Relaxed structures: I4/mcm TlInSe2(211) on Cmce BaB2Se6(001)

2 cells of TlInSe2(211) on 3 of BaB2Se6(001), with [11-3] along [100]; the film is strained by −2.7% and −4.3% in the plane and +4.0% along its normal. The learned potential PET-MAD placed the film on the substrate, for up to three pairs of terminations. DFT then relaxed up to 6 Å on each side of the interface, with the rest of the substrate held and the rest of the film rigid, and the same atoms of each slab alone.

The interface (24 B, 12 Ba, 28 In, 128 Se and 28 Tl atoms), relaxed in r2SCAN+rVV10:
220
Lattice="9.3212 6.3585 0 -11.1669 6.3585 0 0 0 56" pbc="T T F"
Se -2.694 3.942 6.794
Se 4.135 3.942 6.794
Se -0.202 10.3 6.794
Se 0.425 3.172 7.153
Se -7.452 7.116 7.159
Se -0.622 7.116 7.159
Se 6.207 7.116 7.159
Se -3.913 9.531 7.153
Se 2.917 9.531 7.153
B -3.262 2.515 8.162
B 3.567 2.515 8.162
B -1.158 3.95 8.161
B 5.671 3.95 8.161
B -0.77 8.874 8.162
B 1.333 10.308 8.161
Ba -0.023 0.021 8.528
Ba -4.36 6.38 8.528
Ba 2.469 6.38 8.528
Se -5.031 2.913 9.082
Se 1.799 2.913 9.082
Se -7.719 5.74 9.086
Se -0.89 5.74 9.086
Se 5.94 5.74 9.086
Se -2.539 9.272 9.082
Se -1.85 2.708 9.689
Se -6.187 9.066 9.689
Se 0.642 9.066 9.689
Se -3.898 5.715 11.92
Se 2.931 5.715 11.92
Se -1.407 12.073 11.92
Se 1.148 2.506 12.384
Se -7.089 6.204 12.384
Se -0.26 6.204 12.384
Se 6.569 6.204 12.384
Se -3.189 8.864 12.384
Se 3.64 8.864 12.384
B 1.059 0.722 13.358
Ba -2.169 3.179 13.358
Ba 4.661 3.179 13.358
B -5.397 5.636 13.358
B 1.433 5.636 13.358
B 8.262 5.636 13.358
B -3.278 7.081 13.358
B 3.551 7.081 13.358
Ba 0.323 9.538 13.358
Se -5.486 3.853 14.333
Se 1.344 3.853 14.333
Se -8.415 6.513 14.333
Se -1.586 6.513 14.333
Se 5.244 6.513 14.333
Se -2.994 10.211 14.333
Se -0.439 0.644 14.797
Se -4.777 7.002 14.797
Se 2.053 7.002 14.797
Se -2.608 3.823 17.069
Se 4.221 3.823 17.069
Se -0.116 10.182 17.069
Se 0.583 3.334 17.534
Se -7.654 7.032 17.534
Se -0.825 7.032 17.534
Se 6.004 7.032 17.534
Se -3.754 9.693 17.534
Se 3.075 9.693 17.534
Ba 0 0 18.508
B -3.228 2.457 18.508
B 3.602 2.457 18.508
B -1.11 3.902 18.508
B 5.72 3.902 18.508
Ba -4.337 6.359 18.508
Ba 2.492 6.358 18.508
B -0.736 8.815 18.508
B 1.382 10.26 18.508
Se -4.921 3.025 19.482
Se 1.909 3.025 19.482
Se -7.85 5.685 19.482
Se -1.021 5.685 19.482
Se 5.809 5.685 19.482
Se -2.429 9.383 19.482
Se -1.73 2.535 19.946
Se -6.067 8.894 19.946
Se 0.762 8.894 19.946
Se -4.007 5.783 22.192
Se 2.966 5.766 22.246
Se -1.448 12.2 22.163
Se -0.261 6.179 22.546
Se -3.167 8.985 22.615
Se 6.443 6.157 22.71
Se 1.35 2.525 22.8
Se 3.783 8.975 22.751
Se -7.092 6.179 22.923
Ba -2.138 3.232 23.387
Ba 0.283 9.571 23.374
B -3.244 7.173 23.524
B 1.414 5.726 23.604
B 8.215 5.711 23.598
B 1.048 0.734 23.717
B 3.548 7.169 23.674
Ba 4.658 3.296 23.847
B -5.343 5.632 23.802
Se -1.579 6.548 24.479
Se -2.929 10.277 24.599
Se 1.195 3.979 24.691
Se 5.207 6.557 24.719
Se -5.297 3.861 24.801
Se -8.558 6.347 24.806
Se -0.556 0.746 24.997
Se -4.647 7.144 25.043
Se 1.946 7.156 24.973
Se -6.662 8.981 27.255
Tl 3.795 8.071 27.542
Tl -1.72 11.359 27.538
In 2.062 3.369 27.6
In -3.512 6.413 27.552
Se -1.068 5.515 27.683
Se -5.384 4.896 28.17
Se 6.709 6.245 28.19
Se 1.05 9.357 28.173
Se 0.286 1.819 28.313
Se -3.153 8.705 28.698
Se 2.467 5.566 28.871
In 4.897 4.561 28.959
Tl -8.299 6.338 29.035
In -0.759 7.693 29.045
Tl -2.805 3.115 29.122
Tl -5.51 7.222 30.6
Tl 0.025 4.084 30.656
In 7.436 5.93 30.676
In 1.825 9.127 30.659
Se -1.33 11.267 30.917
Se 4.208 8.071 30.953
Se 2.659 2.258 31.502
Se 5.614 4.245 31.455
Se -2.961 5.442 31.509
Se 0.019 7.474 31.535
Se -7.179 4.878 32.139
Se -1.591 1.67 32.174
Tl 2.607 5.534 32.333
Tl -2.978 8.736 32.336
In 0.805 0.669 32.409
In -4.808 3.841 32.427
In -2.117 5.169 33.96
Tl 5.354 6.664 33.993
In -7.701 8.348 33.96
Tl -0.229 9.843 33.993
Se 0.269 4.183 34.255
Se -5.315 7.362 34.255
Se 2.344 7.926 34.805
Se -3.239 11.105 34.805
Se -3.958 3.564 34.877
Se -9.542 6.744 34.877
Se 3.7 4.128 35.428
Se -1.883 7.307 35.428
Tl -1.382 1.645 35.684
Tl -6.965 4.824 35.684
In 0.503 6.323 35.723
In -5.08 9.502 35.723
Tl 1.29 2.796 37.316
Tl -4.294 5.976 37.316
In 3.14 7.66 37.283
In -2.444 10.839 37.283
Se 5.526 6.674 37.578
Se -0.058 9.853 37.578
Se -1.72 4.058 38.129
Se -7.304 7.237 38.129
Se 1.299 6.055 38.2
Se -4.285 9.235 38.2
Se -0.364 0.261 38.751
Se -5.947 3.44 38.751
In -3.561 2.455 39.046
Tl 3.875 4.136 39.008
In -9.145 5.634 39.046
Tl -1.708 7.315 39.008
In -0.924 3.792 40.607
Tl 6.547 5.287 40.639
In -6.508 6.972 40.607
Tl 0.963 8.467 40.639
Se 1.462 2.807 40.901
Se -4.122 5.986 40.901
Se -2.765 2.188 41.523
Se -8.349 5.367 41.523
Se 3.537 6.549 41.452
Se -2.047 9.728 41.452
Se -0.69 5.931 42.074
Se -6.274 9.11 42.074
Tl -0.189 0.269 42.331
Tl -5.773 3.448 42.331
In 1.696 4.946 42.369
In -3.888 8.125 42.369
In 4.333 6.284 43.93
In -1.251 9.463 43.93
Tl -3.101 4.599 43.962
Tl -8.684 7.779 43.962
Se 6.718 5.271 44.179
Se 1.135 8.451 44.179
Se -0.515 2.677 44.812
Se 2.501 4.669 44.834
Se -6.098 5.856 44.812
Se -3.082 7.848 44.834
Se 4.615 8.409 45.399
Se -0.968 11.589 45.399
Tl -0.415 6.016 45.705
In 6.993 7.377 45.67
Tl -5.999 9.195 45.705
In 1.41 10.556 45.67
In 0.234 2.415 47.31
In -5.349 5.595 47.31
Tl 2.362 7.08 47.298
Tl -3.222 10.26 47.298
Se -2.926 4.588 47.527
Se -8.51 7.767 47.527
Se 7.788 7.068 48.14
Se 2.204 10.247 48.14
Se 4.927 5.243 48.311
Se -0.656 8.423 48.311
In 2.979 3.77 48.511
In -2.604 6.949 48.511
Se 0.551 4.511 48.785
Se -5.033 7.69 48.785
Tl 5.238 8.398 49.166
Tl -0.346 11.577 49.166

The strained slab of I4/mcm TlInSe2(211) alone (28 In, 56 Se and 28 Tl atoms), relaxed in r2SCAN+rVV10:
112
Lattice="9.3212 6.3585 0 -11.1669 6.3585 0 0 0 35.84" pbc="T T F"
Tl 3.636 8.076 6.912
Tl -1.947 11.254 6.913
Se -0.996 5.61 7.282
Se -6.579 8.79 7.282
In 2.16 3.179 7.565
In -3.423 6.357 7.565
Se 0.216 1.7 7.774
Se -5.368 4.879 7.774
Se 6.669 6.237 7.937
Se 1.086 9.416 7.937
Se 2.488 5.536 8.549
Se -3.096 8.714 8.549
Tl -2.826 3.057 8.789
In 4.908 4.523 8.763
Tl -8.41 6.237 8.789
In -0.675 7.702 8.763
Tl -0.036 4.082 10.375
In 7.471 5.934 10.405
Tl -5.619 7.261 10.376
In 1.887 9.113 10.405
Se 4.261 8.069 10.686
Se -1.321 11.248 10.686
Se 2.646 2.255 11.267
Se 5.65 4.279 11.261
Se -2.937 5.434 11.267
Se 0.067 7.458 11.261
Se -1.564 1.667 11.912
Se -7.147 4.846 11.913
Tl 2.624 5.54 12.063
Tl -2.96 8.72 12.063
In 0.81 0.642 12.181
In -4.773 3.821 12.182
In -2.098 5.169 13.722
In -7.681 8.348 13.722
Tl 5.373 6.663 13.755
Tl -0.21 9.843 13.755
Se 0.288 4.183 14.017
Se -5.295 7.362 14.017
Se -3.939 3.564 14.639
Se -9.522 6.743 14.639
Se 2.364 7.925 14.567
Se -3.22 11.104 14.567
Se 3.72 4.128 15.19
Se -1.863 7.307 15.19
Tl -1.362 1.644 15.446
Tl -6.946 4.824 15.446
In 0.522 6.322 15.485
In -5.061 9.502 15.485
In 3.159 7.66 17.045
In -2.424 10.839 17.045
Tl 1.309 2.796 17.078
Tl -4.274 5.975 17.078
Se 5.545 6.674 17.34
Se -0.038 9.853 17.34
Se -1.701 4.058 17.89
Se -7.284 7.237 17.89
Se 1.318 6.055 17.962
Se -4.265 9.234 17.962
Se -0.344 0.26 18.513
Se -5.928 3.439 18.513
In -3.542 2.455 18.808
Tl 3.894 4.136 18.77
In -9.125 5.634 18.808
Tl -1.689 7.315 18.77
In -0.905 3.792 20.369
Tl 6.566 5.287 20.401
In -6.488 6.971 20.369
Tl 0.983 8.466 20.401
Se 1.481 2.806 20.663
Se -4.102 5.985 20.663
Se 3.556 6.549 21.214
Se -2.027 9.728 21.214
Se -2.746 2.187 21.285
Se -8.329 5.367 21.285
Se -0.671 5.93 21.836
Se -6.254 9.11 21.836
Tl -0.17 0.268 22.093
Tl -5.753 3.447 22.093
In 1.715 4.946 22.131
In -3.868 8.125 22.131
Tl -3.081 4.599 23.724
In 4.352 6.283 23.692
Tl -8.665 7.778 23.724
In -1.231 9.462 23.692
Se 6.737 5.271 23.941
Se 1.154 8.45 23.941
Se -0.496 2.676 24.574
Se 2.521 4.669 24.596
Se -6.079 5.856 24.574
Se -3.063 7.848 24.596
Se 4.635 8.409 25.161
Se -0.949 11.588 25.161
In 7.013 7.377 25.432
In 1.429 10.556 25.432
Tl -0.396 6.016 25.467
Tl -5.979 9.195 25.467
In 0.254 2.415 27.072
In -5.33 5.594 27.072
Tl 2.381 7.08 27.059
Tl -3.202 10.259 27.059
Se -2.907 4.587 27.289
Se -8.49 7.766 27.289
Se 7.807 7.067 27.902
Se 2.224 10.247 27.902
Se 4.946 5.243 28.073
Se -0.637 8.422 28.073
In 2.999 3.769 28.273
In -2.584 6.949 28.273
Se 0.57 4.51 28.547
Se -5.013 7.689 28.547
Tl 5.257 8.397 28.928
Tl -0.326 11.576 28.928
